Relaxed point defects in V5Si3 (I4/mcm)

Each is one defect in a periodic cell, named by the atoms that it adds and removes. Nearby atoms may have rearranged, and its site needn't be the most stable one. Unless it was free, the lattice is the bulk crystal's, which may come from another functional.

One interstitial P atom (PSi24V40), relaxed in r2SCAN with the lattice free:
65
Lattice="-0.0195 0.0195 -9.5673 0.044 9.3396 4.7645 9.3396 0.044 -4.7645" pbc="T T T"
V 8.645 2.184 -11.96
V 4.589 0.132 -10.815
V 5.405 2.55 -9.566
V 7.182 0.616 -9.536
Si 3.126 1.594 -9.497
Si 7.82 3.13 -9.543
V 6.759 5.372 -9.521
V 8.732 7.345 -9.521
Si 0.133 0.086 -8.384
Si 4.635 4.587 -8.384
V 5.285 6.704 -7.463
V 7.4 8.819 -7.463
Si 6.23 1.606 -7.179
Si 1.556 3.164 -7.183
V 6.783 4.028 -7.171
V 2.581 5.415 -7.196
Si 7.8 6.304 -7.181
V 2.141 0.745 -7.129
V 8.655 2.17 -7.128
V 3.976 2.58 -7.129
V 4.681 0.039 -5.987
Si -0.005 0.054 -5.988
V 0.036 4.685 -5.953
Si 4.666 4.725 -5.988
V 9.345 4.759 -5.96
Si 6.304 7.8 -5.791
V 7.338 0.775 -4.764
Si 3.144 1.577 -4.783
V 0.739 2.137 -4.784
V 5.365 2.643 -4.792
Si 7.795 3.223 -4.762
V 2.584 3.982 -4.784
V 6.737 5.481 -4.774
Si 1.635 6.241 -4.779
V 4.148 6.878 -4.772
V 8.623 7.367 -4.774
V 2.214 8.655 -4.802
P 6.494 7.61 -3.727
V 4.683 0.038 -3.602
Si 0.021 0.054 -3.571
V 0.016 4.705 -3.593
Si 4.667 4.699 -3.571
V 9.347 4.758 -3.552
V 4.773 9.331 -3.638
V 2.147 0.742 -2.412
Si 6.242 1.609 -2.396
V 3.979 2.574 -2.412
Si 1.557 3.164 -2.398
V 6.802 4.02 -2.38
V 2.595 5.405 -2.364
V 0.737 7.277 -2.406
Si 3.159 7.83 -2.414
Si 7.839 6.265 -2.209
V 5.304 6.697 -2.141
V 7.408 8.8 -2.141
Si 0.134 0.055 -1.172
Si 4.666 4.586 -1.172
V 0.725 2.175 -0.007
V 2.546 3.995 -0.007
Si 1.542 6.265 0.002
V 3.99 6.723 0.001
Si 6.278 7.827 -0.028
V 2.122 8.695 -0.028
V 0.745 7.258 2.384
Si 3.156 7.818 2.369
